Relaxed crystal structures

Sc3MoN4 (I-43m), relaxed in r2SCAN:
{"group": "I-43m", "cell": {"a": 8.865}, "sites": [["Mo", "8c", 0.1103, 0.1103, 0.1103], ["Sc", "24g", 0.3738, 0.3738, 0.1246], ["N", "8c", 0.3705, 0.3705, 0.3705], ["N", "24g", 0.123, 0.123, 0.3705]]}

Sc3MoN4 (I-43m), relaxed in HSEsol:
{"group": "I-43m", "cell": {"a": 8.776}, "sites": [["Mo", "8c", 0.1097, 0.1097, 0.1097], ["Sc", "24g", 0.3739, 0.3739, 0.1248], ["N", "8c", 0.3707, 0.3707, 0.3707], ["N", "24g", 0.123, 0.123, 0.3702]]}
